Relaxed structures: Fm-3m Pt(100) on P63cm YInO3(10-10)

10 cells of Pt(100) on 1 of YInO3(10-10), with [01-3] along [1-210]; the film is strained by +0.9% and −1.5% in the plane and +0.6% along its normal. The learned potential PET-MAD placed the film on the substrate, for up to three pairs of terminations. DFT then relaxed up to 6 Å on each side of the interface, with the rest of the substrate held and the rest of the film rigid, and the same atoms of each slab alone.

The interface (In24O72Pt60Y24), relaxed in r2SCAN+rVV10:
180
Lattice="6.2753 0 0 0 12.2627 0 0 0 46.08" pbc="T T F"
O 1.762 4.937 7.035
O 4.513 11.066 7.033
O 6.052 2.427 7.055
O 0.228 8.56 7.051
O 2.142 0.913 7.196
In 1.819 2.919 7.202
O 4.137 7.045 7.195
In 4.459 9.051 7.201
Y 6.236 0.172 7.304
Y 0.041 6.306 7.305
O 5.317 5.012 8.753
Y 3.147 5.759 8.829
O 0.959 11.144 8.753
Y 3.128 11.89 8.831
In 5.152 2.899 8.86
O 3.095 3.286 8.902
In 1.123 9.031 8.859
O 3.182 9.418 8.902
O 5.113 0.788 9.099
O 1.164 6.92 9.101
O 2.005 0.805 10.548
O 4.271 6.937 10.547
In 2.071 2.882 10.719
O 6.238 3.218 10.68
Y 6.274 5.733 10.749
In 4.205 9.013 10.718
O 0.038 9.351 10.68
Y 0.001 11.864 10.749
O 2.175 4.975 10.867
O 4.102 11.105 10.868
Y 3.138 0.061 12.521
O 5.413 0.8 12.521
O 3.138 2.484 12.521
In 5.23 2.879 12.521
O 5.056 4.981 12.521
Y 3.138 6.193 12.521
O 0.862 6.931 12.521
O 3.138 8.615 12.521
In 1.046 9.011 12.521
O 1.22 11.112 12.521
O 2.179 4.981 14.182
O 4.097 11.112 14.182
In 2.092 2.879 14.333
O 0 3.226 14.333
Y 0 5.758 14.333
In 4.184 9.011 14.333
O 0 9.357 14.333
Y 0 11.889 14.333
O 2 0.8 14.492
O 4.275 6.931 14.492
O 5.138 0.8 15.986
O 1.138 6.931 15.986
In 5.229 2.879 16.144
O 3.138 3.226 16.144
Y 3.138 5.758 16.144
In 1.046 9.011 16.144
O 3.138 9.357 16.144
Y 3.138 11.889 16.144
O 5.316 4.981 16.295
O 0.959 11.112 16.295
Y 0 0.061 17.956
O 2.275 0.8 17.956
O 0 2.484 17.956
In 2.092 2.879 17.956
O 1.918 4.981 17.956
Y 0 6.193 17.956
O 4 6.931 17.956
O 0 8.615 17.956
In 4.183 9.011 17.956
O 4.357 11.112 17.956
O 5.316 4.981 19.617
O 0.959 11.112 19.617
In 5.229 2.879 19.768
O 3.138 3.226 19.768
Y 3.138 5.758 19.768
In 1.046 9.011 19.768
O 3.138 9.357 19.768
Y 3.138 11.889 19.768
O 5.138 0.8 19.927
O 1.138 6.931 19.927
O 2 0.8 21.42
O 4.275 6.931 21.42
In 2.092 2.879 21.579
O 0 3.226 21.579
Y 0 5.758 21.579
In 4.184 9.011 21.579
O 0 9.357 21.579
Y 0 11.889 21.579
O 2.179 4.981 21.73
O 4.097 11.112 21.73
Y 3.119 0.079 23.335
Y 3.134 6.228 23.338
O 0.856 6.946 23.308
O 5.412 0.819 23.42
O 3.123 2.466 23.41
In 5.218 2.896 23.416
O 5.064 4.976 23.385
O 3.145 8.646 23.409
In 1.042 9.016 23.423
O 1.201 11.126 23.404
O 2.195 4.904 24.929
O 4.066 11.12 24.986
Y 0.052 5.805 25.154
In 4.205 9.001 25.245
O 6.266 9.427 25.22
Y 6.228 11.87 25.208
O 1.95 0.805 25.344
In 2.095 2.863 25.273
O 6.251 3.243 25.276
O 4.349 6.929 25.264
O 1.534 7.122 26.163
Y 3.163 5.775 26.76
Y 3.066 11.855 26.82
O 5.011 0.737 26.952
O 3.272 3.444 26.966
In 1.113 8.899 27.034
In 5.34 2.924 27.126
O 3.24 9.536 27.058
O 0.979 11.071 27.104
O 5.392 5.249 27.231
Pt 4.919 0.06 29.027
Pt 4.99 6.082 29.105
Pt 3.837 9.678 29.053
Pt 3.516 3.556 29.18
Pt 1.039 11.073 29.157
Pt 2.422 7.264 29.33
Pt 6.219 8.476 29.31
Pt 2.392 1.144 29.372
Pt 1.172 4.836 29.351
Pt 6.271 2.391 29.456
Pt 5.477 10.372 31.12
Pt 3.055 11.545 31.135
Pt 4.3 1.753 31.247
Pt 5.497 4.23 31.233
Pt 3.075 5.425 31.237
Pt 4.308 7.852 31.157
Pt 1.786 9.182 31.183
Pt 0.525 0.467 31.273
Pt 1.811 3.007 31.33
Pt 0.537 6.66 31.258
Pt 6.152 8.519 33.147
Pt 3.655 9.729 33.134
Pt 2.424 1.111 33.194
Pt 6.174 2.355 33.191
Pt 3.674 3.599 33.222
Pt 1.144 4.841 33.212
Pt 4.917 6.065 33.19
Pt 2.413 7.3 33.178
Pt 1.145 10.927 33.188
Pt 4.911 12.151 33.178
Pt 0.524 0.53 35.145
Pt 4.289 1.756 35.145
Pt 1.779 2.982 35.145
Pt 5.544 4.208 35.145
Pt 3.034 5.435 35.145
Pt 0.524 6.661 35.145
Pt 4.289 7.887 35.145
Pt 1.779 9.114 35.145
Pt 5.544 10.34 35.145
Pt 3.034 11.566 35.145
Pt 2.406 1.143 37.115
Pt 6.172 2.369 37.115
Pt 3.661 3.595 37.115
Pt 1.151 4.822 37.115
Pt 4.917 6.048 37.115
Pt 2.406 7.274 37.115
Pt 6.172 8.501 37.115
Pt 3.661 9.727 37.115
Pt 1.151 10.953 37.115
Pt 4.917 12.179 37.115
Pt 0.524 0.531 39.038
Pt 4.289 1.757 39.038
Pt 1.779 2.984 39.038
Pt 5.544 4.21 39.038
Pt 3.034 5.436 39.038
Pt 0.524 6.662 39.038
Pt 4.289 7.889 39.038
Pt 1.779 9.115 39.038
Pt 5.544 10.341 39.038
Pt 3.034 11.568 39.038

The strained slab of Fm-3m Pt(100) alone (Pt60), relaxed in r2SCAN+rVV10:
60
Lattice="6.2753 0 0 0 12.2627 0 0 0 23.04" pbc="T T F"
Pt 2.384 1.15 6.664
Pt 6.15 2.376 6.664
Pt 3.641 3.602 6.664
Pt 1.13 4.828 6.664
Pt 4.895 6.054 6.664
Pt 2.385 7.281 6.664
Pt 6.15 8.507 6.664
Pt 3.639 9.734 6.664
Pt 1.13 10.959 6.664
Pt 4.895 12.186 6.664
Pt 0.501 0.536 8.58
Pt 4.266 1.762 8.58
Pt 1.756 2.988 8.58
Pt 5.522 4.215 8.58
Pt 3.011 5.441 8.58
Pt 0.501 6.667 8.58
Pt 4.266 7.894 8.579
Pt 1.756 9.12 8.58
Pt 5.521 10.346 8.58
Pt 3.011 11.572 8.58
Pt 2.382 1.148 10.536
Pt 6.147 2.374 10.536
Pt 3.637 3.6 10.536
Pt 1.127 4.827 10.536
Pt 4.892 6.053 10.536
Pt 2.382 7.279 10.536
Pt 6.147 8.505 10.536
Pt 3.637 9.732 10.536
Pt 1.127 10.958 10.536
Pt 4.892 12.184 10.536
Pt 0.498 0.534 12.502
Pt 4.263 1.76 12.502
Pt 1.753 2.986 12.502
Pt 5.518 4.213 12.502
Pt 3.008 5.439 12.502
Pt 0.498 6.665 12.502
Pt 4.263 7.891 12.502
Pt 1.753 9.118 12.502
Pt 5.518 10.344 12.502
Pt 3.008 11.57 12.502
Pt 2.38 1.147 14.472
Pt 6.145 2.373 14.472
Pt 3.635 3.6 14.472
Pt 1.125 4.826 14.472
Pt 4.89 6.052 14.472
Pt 2.38 7.278 14.472
Pt 6.145 8.505 14.472
Pt 3.635 9.731 14.472
Pt 1.125 10.957 14.472
Pt 4.89 12.184 14.472
Pt 0.497 0.535 16.394
Pt 4.263 1.762 16.394
Pt 1.752 2.988 16.394
Pt 5.518 4.214 16.394
Pt 3.007 5.44 16.394
Pt 0.497 6.667 16.394
Pt 4.263 7.893 16.394
Pt 1.752 9.119 16.394
Pt 5.518 10.345 16.394
Pt 3.007 11.572 16.394

The interface (In24O72Pt60Y24), relaxed in r2SCAN+rVV10:
180
Lattice="6.2753 0 0 0 12.2627 0 0 0 46.08" pbc="T T F"
O 1.78 0.902 7.035
O 4.501 7.035 7.033
O 6.059 3.372 7.09
O 0.222 9.507 7.089
In 1.829 2.915 7.244
In 4.45 9.046 7.242
O 2.108 4.929 7.26
Y 6.204 5.663 7.332
O 4.168 11.06 7.258
Y 0.073 11.796 7.332
Y 3.153 0.065 8.874
O 5.403 0.773 8.919
O 3.108 2.478 8.946
In 5.172 2.873 8.899
Y 3.123 6.197 8.874
O 0.874 6.904 8.917
O 3.17 8.61 8.943
In 1.104 9.005 8.897
O 5.02 5.004 9.023
O 1.257 11.135 9.023
O 2.168 4.977 10.591
O 4.108 11.108 10.592
O 6.245 3.198 10.726
O 0.031 9.33 10.726
In 2.075 2.879 10.762
Y 6.27 5.757 10.796
In 4.2 9.011 10.76
Y 0.006 11.888 10.796
O 2.009 0.809 10.924
O 4.267 6.94 10.923
O 5.138 0.8 12.405
O 1.138 6.931 12.405
In 5.229 2.879 12.563
O 3.138 3.226 12.563
Y 3.138 5.758 12.563
In 1.046 9.011 12.563
O 3.138 9.357 12.563
Y 3.138 11.889 12.563
O 5.316 4.981 12.714
O 0.959 11.112 12.714
Y 0 0.061 14.375
O 2.275 0.8 14.375
O 0 2.484 14.375
In 2.092 2.879 14.375
O 1.918 4.981 14.375
Y 0 6.193 14.375
O 4 6.931 14.375
O 0 8.615 14.375
In 4.183 9.011 14.375
O 4.357 11.112 14.375
O 5.316 4.981 16.036
O 0.959 11.112 16.036
In 5.229 2.879 16.187
O 3.138 3.226 16.186
Y 3.138 5.758 16.186
In 1.046 9.011 16.187
O 3.138 9.357 16.186
Y 3.138 11.889 16.186
O 5.138 0.8 16.345
O 1.138 6.931 16.345
O 2 0.8 17.839
O 4.275 6.931 17.839
In 2.092 2.879 17.998
O 0 3.226 17.998
Y 0 5.758 17.998
In 4.184 9.011 17.998
O 0 9.357 17.998
Y 0 11.889 17.998
O 2.179 4.981 18.149
O 4.097 11.112 18.149
Y 3.138 0.061 19.809
O 5.413 0.8 19.809
O 3.138 2.484 19.809
In 5.23 2.879 19.809
O 5.056 4.981 19.809
Y 3.138 6.193 19.809
O 0.862 6.931 19.809
O 3.138 8.615 19.809
In 1.046 9.011 19.809
O 1.22 11.112 19.809
O 2.179 4.981 21.47
O 4.097 11.112 21.47
In 2.092 2.879 21.621
O 0 3.226 21.621
Y 0 5.758 21.621
In 4.184 9.011 21.621
O 0 9.357 21.621
Y 0 11.889 21.621
O 2 0.8 21.78
O 4.275 6.931 21.78
O 5.147 0.821 23.275
O 1.135 6.949 23.265
O 3.143 3.211 23.424
Y 3.142 5.756 23.378
In 1.051 9.017 23.445
O 3.149 9.332 23.445
Y 3.131 11.876 23.38
In 5.237 2.895 23.46
O 5.328 4.987 23.622
O 0.953 11.107 23.595
O 1.86 4.951 25.127
O 4.365 11.102 25.143
O 2.228 0.783 25.173
O 4.046 6.909 25.182
Y 6.231 0.086 25.259
O 6.264 2.511 25.302
In 2.097 2.854 25.256
Y 0.043 6.244 25.279
O 0.026 8.631 25.283
In 4.206 8.991 25.286
Y 3.173 5.608 26.804
Y 3.103 11.86 26.837
O 3.3 3.341 26.884
O 0.936 11.186 26.937
O 3.157 9.548 27.021
O 4.971 0.768 27.119
O 5.389 5.224 27.094
O 1.551 7.023 27.058
In 1.048 9.064 27.121
In 5.362 2.979 27.164
Pt 4.871 0.024 29.101
Pt 4.964 6.05 29.08
Pt 2.318 7.195 29.12
Pt 3.705 9.716 29.065
Pt 1.018 11.082 29.103
Pt 3.525 3.557 29.263
Pt 6.063 8.498 29.32
Pt 2.334 1.148 29.388
Pt 1.098 4.76 29.394
Pt 6.191 2.364 29.503
Pt 4.12 7.815 31.087
Pt 1.677 9.129 31.148
Pt 5.379 10.358 31.121
Pt 2.946 5.427 31.242
Pt 0.415 6.66 31.227
Pt 2.936 11.512 31.157
Pt 0.445 0.438 31.289
Pt 4.217 1.717 31.291
Pt 5.395 4.223 31.267
Pt 1.732 2.975 31.363
Pt 6.018 8.49 33.125
Pt 3.535 9.682 33.124
Pt 2.317 1.077 33.209
Pt 6.074 2.327 33.209
Pt 3.567 3.583 33.238
Pt 1.019 4.826 33.209
Pt 4.789 6.06 33.185
Pt 2.278 7.277 33.174
Pt 1.032 10.88 33.188
Pt 4.806 12.109 33.186
Pt 0.409 0.499 35.147
Pt 4.175 1.725 35.147
Pt 1.665 2.951 35.147
Pt 5.43 4.178 35.147
Pt 2.92 5.404 35.147
Pt 0.409 6.63 35.147
Pt 4.175 7.856 35.147
Pt 1.665 9.082 35.147
Pt 5.43 10.309 35.147
Pt 2.92 11.535 35.147
Pt 2.292 1.112 37.117
Pt 6.057 2.338 37.117
Pt 3.547 3.564 37.117
Pt 1.037 4.791 37.117
Pt 4.802 6.017 37.117
Pt 2.292 7.243 37.117
Pt 6.057 8.469 37.117
Pt 3.547 9.696 37.117
Pt 1.037 10.922 37.117
Pt 4.802 12.148 37.117
Pt 0.409 0.5 39.039
Pt 4.174 1.726 39.039
Pt 1.664 2.953 39.039
Pt 5.429 4.179 39.039
Pt 2.919 5.405 39.039
Pt 0.409 6.631 39.039
Pt 4.174 7.858 39.039
Pt 1.664 9.084 39.039
Pt 5.429 10.31 39.039
Pt 2.919 11.537 39.039

The interface (In24O72Pt60Y24), relaxed in r2SCAN+rVV10:
180
Lattice="6.2753 0 0 0 12.2627 0 0 0 46.08" pbc="T T F"
O 5.228 4.878 7.024
O 1.048 11.01 7.023
O 2.921 3.334 7.096
O 3.358 9.468 7.093
In 4.972 2.863 7.242
In 1.307 8.996 7.243
O 4.954 0.848 7.284
Y 3.131 5.629 7.338
O 1.327 6.981 7.282
Y 3.145 11.763 7.338
O 2.01 0.744 8.779
O 4.266 6.876 8.776
In 2.024 2.843 8.897
Y 6.27 5.746 8.885
In 4.252 8.974 8.894
Y 0.005 11.876 8.885
O 6.24 3.187 8.958
O 0.037 9.319 8.958
O 2.148 4.976 9.159
O 4.128 11.107 9.159
O 3.102 2.491 10.726
O 5.061 4.984 10.739
O 3.176 8.622 10.724
O 1.215 11.115 10.741
Y 3.141 0.08 10.791
O 5.41 0.811 10.761
In 5.206 2.884 10.77
Y 3.135 6.211 10.791
O 0.866 6.943 10.76
In 1.071 9.016 10.769
O 2.179 4.981 12.415
O 4.097 11.112 12.415
In 2.092 2.879 12.565
O 0 3.226 12.565
Y 0 5.758 12.565
In 4.184 9.011 12.565
O 0 9.357 12.565
Y 0 11.889 12.565
O 2 0.8 12.724
O 4.275 6.931 12.724
O 5.138 0.8 14.218
O 1.138 6.931 14.218
In 5.229 2.879 14.377
O 3.138 3.226 14.377
Y 3.138 5.758 14.377
In 1.046 9.011 14.377
O 3.138 9.357 14.377
Y 3.138 11.889 14.377
O 5.316 4.981 14.527
O 0.959 11.112 14.527
Y 0 0.061 16.188
O 2.275 0.8 16.188
O 0 2.484 16.188
In 2.092 2.879 16.188
O 1.918 4.981 16.188
Y 0 6.193 16.188
O 4 6.931 16.188
O 0 8.615 16.188
In 4.183 9.011 16.188
O 4.357 11.112 16.188
O 5.316 4.981 17.849
O 0.959 11.112 17.849
In 5.229 2.879 18
O 3.138 3.226 18
Y 3.138 5.758 18
In 1.046 9.011 18
O 3.138 9.357 18
Y 3.138 11.889 18
O 5.138 0.8 18.159
O 1.138 6.931 18.159
O 2 0.8 19.652
O 4.275 6.931 19.652
In 2.092 2.879 19.811
O 0 3.226 19.811
Y 0 5.758 19.811
In 4.184 9.011 19.811
O 0 9.357 19.811
Y 0 11.889 19.811
O 2.179 4.981 19.962
O 4.097 11.112 19.962
Y 3.138 0.061 21.623
O 5.413 0.8 21.623
O 3.138 2.484 21.623
In 5.23 2.879 21.623
O 5.056 4.981 21.623
Y 3.138 6.193 21.623
O 0.862 6.931 21.623
O 3.138 8.615 21.623
In 1.046 9.011 21.623
O 1.22 11.112 21.623
O 2.171 4.96 23.274
O 4.093 11.092 23.287
In 2.074 2.872 23.45
Y 6.27 5.74 23.382
O 0.006 9.36 23.429
Y 0.003 11.882 23.38
O 6.25 3.217 23.451
In 4.189 8.998 23.465
O 2.02 0.804 23.599
O 4.249 6.929 23.627
O 5.135 0.824 25.012
O 1.184 6.969 24.987
In 5.172 2.914 25.28
O 3.082 3.269 25.291
O 5.274 5.01 25.315
Y 3.09 5.716 25.29
In 1.071 9.053 25.255
O 3.175 9.382 25.311
O 1 11.139 25.313
Y 3.175 11.883 25.267
Y 0.058 0.125 26.832
Y 6.21 6.367 26.785
O 6.14 8.615 26.889
O 2.224 0.817 26.959
O 6.23 2.412 27.02
O 1.588 4.981 27.021
In 2.056 2.933 27.137
O 3.996 6.779 27.117
O 4.453 11.228 27.094
In 4.083 9.014 27.178
Pt 2.127 0.898 29.109
Pt 5.693 2.269 29.069
Pt 0.809 4.795 29.115
Pt 4.445 5.936 29.083
Pt 4.548 11.958 29.096
Pt 3.337 3.492 29.327
Pt 5.885 8.425 29.28
Pt 2.036 7.226 29.401
Pt 0.802 10.836 29.394
Pt 3.223 9.624 29.509
Pt 4.031 1.631 31.128
Pt 5.286 4.173 31.087
Pt 0.198 0.475 31.158
Pt 1.452 2.859 31.151
Pt 2.715 5.327 31.232
Pt 0.19 6.556 31.251
Pt 4.015 7.762 31.274
Pt 5.194 10.271 31.297
Pt 2.691 11.551 31.293
Pt 1.407 9.012 31.369
Pt 5.874 2.305 33.128
Pt 3.391 3.497 33.129
Pt 2.102 1.108 33.192
Pt 0.854 4.709 33.181
Pt 4.62 5.926 33.19
Pt 2.117 7.16 33.215
Pt 5.842 8.404 33.243
Pt 3.337 9.661 33.214
Pt 0.818 10.91 33.213
Pt 4.605 12.141 33.191
Pt 0.214 0.451 35.152
Pt 3.98 1.678 35.152
Pt 1.47 2.904 35.152
Pt 5.235 4.13 35.152
Pt 2.725 5.356 35.152
Pt 0.214 6.583 35.152
Pt 3.98 7.809 35.152
Pt 1.47 9.035 35.152
Pt 5.235 10.262 35.152
Pt 2.725 11.488 35.152
Pt 2.097 1.065 37.122
Pt 5.862 2.291 37.122
Pt 3.352 3.517 37.122
Pt 0.842 4.744 37.122
Pt 4.607 5.97 37.122
Pt 2.097 7.196 37.122
Pt 5.862 8.422 37.122
Pt 3.352 9.649 37.122
Pt 0.842 10.875 37.122
Pt 4.607 12.101 37.122
Pt 0.214 0.453 39.044
Pt 3.979 1.679 39.044
Pt 1.469 2.905 39.044
Pt 5.234 4.132 39.044
Pt 2.724 5.358 39.044
Pt 0.214 6.584 39.044
Pt 3.979 7.811 39.044
Pt 1.469 9.037 39.044
Pt 5.234 10.263 39.044
Pt 2.724 11.489 39.044
